Relaxed structures: I4/mcm CuAl2(110) on P21/c Co2Al9(101)

7 cells of CuAl2(110) on 2 of Co2Al9(101), with [1-15] along [010]; the film is strained by −1.8% and −3.1% in the plane and +2.0% along its normal. The learned potential PET-MAD placed the film on the substrate, for up to three pairs of terminations. DFT then relaxed up to 6 Å on each side of the interface, with the rest of the substrate held and the rest of the film rigid, and the same atoms of each slab alone.

The interface (Al174Co20Cu42), relaxed in r2SCAN+rVV10:
236
Lattice="-12.4311 0 0 -6.2156 -10.8744 0 0 0 38.4" pbc="T T F"
Al -9.249 -4.188 7.178
Al -3.034 -4.188 7.178
Co -8.516 -2.074 7.814
Co -2.301 -2.074 7.814
Al -13.796 -9.359 7.865
Al -7.58 -9.359 7.865
Al -12.68 -0.977 8.125
Al -6.464 -0.977 8.125
Al -14.465 -6.417 8.193
Al -8.249 -6.417 8.193
Al -16.242 -8.37 8.466
Al -10.027 -8.37 8.466
Al -13.115 -3.681 8.477
Al -6.899 -3.681 8.477
Al -9.709 -0.131 8.522
Al -3.493 -0.131 8.522
Al -10.994 -5.528 8.78
Al -4.778 -5.528 8.78
Al -10.499 -2.714 8.988
Al -4.284 -2.714 8.988
Co -17.978 -9.909 9.09
Co -11.763 -9.909 9.09
Al -12.407 -7.73 9.532
Al -6.192 -7.73 9.532
Co -13.124 -5.579 10.008
Co -6.909 -5.579 10.008
Al -8.152 -1.857 10.125
Al -1.937 -1.857 10.125
Al -9.038 -4.527 10.424
Al -2.822 -4.527 10.424
Al -13.723 -9.946 10.52
Al -7.507 -9.946 10.52
Al -11.715 -0.896 10.746
Al -5.5 -0.896 10.746
Al -14.834 -7.253 10.824
Al -8.618 -7.253 10.824
Al -16.888 -9.055 11.104
Al -10.672 -9.055 11.104
Al -12.176 -3.583 11.118
Al -5.961 -3.583 11.118
Al -11.225 -6.232 11.439
Al -5.009 -6.232 11.439
Co -10.038 -2.574 11.483
Co -3.823 -2.574 11.483
Al -9.329 -0.383 11.979
Al -3.114 -0.383 11.979
Co -14.816 -9.067 12.445
Co -8.6 -9.067 12.445
Al -13.617 -5.417 12.475
Al -7.401 -5.417 12.475
Al -12.661 -8.05 12.767
Al -6.445 -8.05 12.767
Al -8.01 -2.611 12.808
Al -1.795 -2.611 12.808
Al -10.029 -4.415 13.091
Al -3.813 -4.415 13.091
Al -13.137 -10.726 13.169
Al -6.921 -10.726 13.169
Al -15.763 -7.108 13.479
Al -9.557 -7.087 13.471
Al -11.068 -1.674 13.526
Al -4.907 -1.661 13.454
Al -16.698 -9.761 13.816
Al -10.498 -9.735 13.799
Co -11.709 -6.059 13.829
Co -5.475 -6.075 13.827
Al -12.431 -3.86 14.289
Al -6.213 -3.885 14.343
Co -13.164 -1.678 14.834
Co -6.955 -1.669 14.789
Al -14.326 -8.952 14.868
Al -8.12 -8.893 14.898
Al -13.802 -6.098 15.11
Al -7.544 -6.128 15.142
Al -2.876 -0.677 15.181
Al -9.134 -0.69 15.327
Al -11.673 -7.906 15.41
Al -5.453 -7.89 15.365
Al -8.684 -3.343 15.393
Al -2.345 -3.364 15.617
Al -4.345 -5.179 15.745
Al -18.436 -10.551 15.809
Al -10.722 -5.171 15.838
Al -12.19 -10.552 15.855
Al -4.963 -2.366 16.134
Co -16.299 -9.575 16.321
Co -10.02 -9.565 16.251
Al -11.362 -2.396 16.294
Al -15.434 -7.483 16.729
Al -9.3 -7.367 16.815
Co -8.636 -5.136 16.972
Co -14.818 -5.298 17.189
Al -7.296 -1.542 17.235
Al -6.494 -4.165 17.278
Al -1.169 -1.422 17.313
Al -12.838 -6.765 17.547
Al -14.31 -9.792 17.666
Al -3.954 -0.554 17.843
Al -8.155 -9.556 17.895
Al -5.493 -8.685 17.912
Al -12.852 -4.115 17.863
Al -9.394 -3.119 17.932
Al -10.432 -0.42 18.06
Al -11.19 -8.76 18.152
Al -7.135 -6.561 18.27
Al -3.327 -3.359 18.257
Al -4.32 -5.958 18.406
Al -10.47 -5.577 18.509
Co -5.482 -2.301 18.535
Co -11.928 -2.213 18.909
Cu -6.449 -10.662 19.325
Al -6.246 -0.07 19.337
Cu -13.28 -8.407 19.523
Cu -8.372 -1.403 19.5
Al -14.131 -5.897 19.564
Al -9.293 -7.657 19.835
Al -2.108 -1.379 19.783
Al -5.879 -4.37 19.901
Cu -12.033 -4.561 20.315
Al -10.15 -3.03 20.345
Cu -8.765 -9.981 20.437
Al -17.136 -9.241 20.355
Cu -5.334 -6.886 20.377
Cu -14.192 -3.657 20.539
Cu -11.142 -9.206 20.577
Cu -15.389 -7.651 20.634
Cu -4.014 -2.892 20.602
Cu -10.541 -0.662 20.584
Cu -7.556 -6.095 20.687
Cu -6.343 -2.094 20.773
Al -14.667 -10.101 20.931
Cu -9.851 -5.443 20.851
Al -11.862 -6.923 21.121
Al -7.085 -8.473 21.359
Al -3.597 -5.277 21.353
Al -12.424 -2.074 21.369
Al -4.369 -0.594 21.37
Al -7.958 -3.784 21.514
Al -9.726 -8.913 22.642
Al -13.305 -4.755 22.63
Al -17.727 -10.48 22.717
Al -12.404 -9.414 22.686
Al -16.839 -7.901 22.709
Al -6.163 -5.791 22.734
Al -5.326 -3.249 22.748
Al -2.636 -2.617 22.701
Al -9.726 -1.663 22.729
Al -1.745 -0.099 22.672
Al -14.175 -7.284 22.75
Al -8.834 -6.425 22.836
Al -10.625 -4.201 22.793
Al -7.023 -1.081 22.824
Al -15.045 -9.943 23.872
Al -11.518 -6.857 23.974
Al -3.502 -5.299 24.042
Al -7.087 -8.401 24.057
Al -7.938 -3.739 24.149
Al -12.382 -2.179 24.064
Al -4.385 -0.628 24.073
Cu -6.627 -10.723 24.875
Cu -8.851 -9.951 24.89
Cu -11.06 -9.165 24.879
Cu -13.287 -8.418 24.866
Cu -15.496 -7.638 24.885
Cu -5.286 -6.865 24.854
Cu -7.507 -6.076 24.931
Cu -9.739 -5.295 24.909
Cu -11.968 -4.547 24.854
Cu -14.166 -3.72 24.869
Cu -3.954 -2.972 24.871
Cu -6.164 -2.184 24.936
Cu -8.397 -1.382 24.868
Cu -10.612 -0.614 24.884
Al -12.838 -10.73 25.716
Al -17.277 -9.177 25.716
Al -9.286 -7.623 25.716
Al -13.726 -6.07 25.716
Al -5.734 -4.516 25.716
Al -10.174 -2.963 25.716
Al -2.182 -1.409 25.716
Al -10.198 -10.258 27.036
Al -7.494 -9.658 27.038
Al -14.638 -8.704 27.036
Al -11.934 -8.105 27.038
Al -6.646 -7.151 27.036
Al -3.942 -6.551 27.038
Al -11.086 -5.597 27.036
Al -8.382 -4.998 27.038
Al -3.095 -4.044 27.036
Al -12.821 -3.444 27.038
Al -7.534 -2.49 27.036
Al -4.83 -1.891 27.038
Al -11.974 -0.937 27.036
Al -9.27 -0.337 27.038
Al -12.846 -10.734 28.422
Al -17.285 -9.18 28.422
Al -9.294 -7.627 28.422
Al -13.734 -6.073 28.422
Al -5.742 -4.52 28.422
Al -10.182 -2.966 28.422
Al -2.19 -1.413 28.422
Cu -6.629 -10.734 29.172
Cu -8.848 -9.957 29.168
Cu -11.068 -9.18 29.172
Cu -13.287 -8.403 29.168
Cu -15.508 -7.627 29.172
Cu -5.296 -6.85 29.168
Cu -7.517 -6.073 29.172
Cu -9.736 -5.296 29.168
Cu -11.956 -4.52 29.172
Cu -14.175 -3.743 29.168
Cu -3.965 -2.966 29.172
Cu -6.184 -2.189 29.168
Cu -8.405 -1.413 29.172
Cu -10.624 -0.636 29.168
Al -15.065 -9.955 30.139
Al -7.074 -8.401 30.139
Al -11.514 -6.848 30.139
Al -3.522 -5.294 30.139
Al -7.962 -3.741 30.139
Al -12.401 -2.187 30.139
Al -4.41 -0.634 30.139
Al -17.719 -10.459 31.351
Al -12.409 -9.448 31.351
Al -9.728 -8.906 31.351
Al -16.849 -7.895 31.351
Al -14.168 -7.352 31.351
Al -8.857 -6.341 31.351
Al -6.176 -5.799 31.351
Al -13.297 -4.788 31.351
Al -10.616 -4.245 31.351
Al -5.305 -3.234 31.351
Al -2.624 -2.692 31.351
Al -9.745 -1.681 31.351
Al -7.064 -1.138 31.351
Al -1.754 -0.127 31.351
